Relaxed crystal structures

BaCaAg (P21/c), relaxed in r2SCAN:
{"group": "P2_1/c", "cell": {"a": 8.197, "b": 6.869, "c": 8.582, "beta": 108.82}, "sites": [["Ba", "4e", 0.1428, 0.1231, 0.3614], ["Ca", "4e", 0.4231, 0.6497, 0.3061], ["Ag", "4e", 0.1774, 0.5954, 0.5197]]}

YAgSi (P-62m), relaxed in r2SCAN:
{"group": "P-62m", "cell": {"a": 7.041, "c": 4.191}, "sites": [["Y", "3f", 0.4173, 0, 0], ["Ag", "3g", 0.7503, 0, 0.5], ["Si", "1a", 0, 0, 0], ["Si", "2d", "1/3", "2/3", 0.5]]}

CeAgSn (P63mc), relaxed in r2SCAN:
{"group": "P6_3mc", "cell": {"a": 4.806, "c": 7.764}, "sites": [["Ce", "2a", 0, 0, 0], ["Ag", "2b", "1/3", "2/3", 0.2007], ["Sn", "2b", "1/3", "2/3", 0.7803]]}

CeAgSb2 (P4/nmm), relaxed in r2SCAN:
{"group": "P4/nmm", "origin": 2, "cell": {"a": 4.375, "c": 10.891}, "sites": [["Ce", "2c", 0.25, 0.25, 0.2641], ["Ag", "2a", 0.75, 0.25, 0], ["Sb", "2b", 0.75, 0.25, 0.5], ["Sb", "2c", 0.25, 0.25, 0.8274]]}
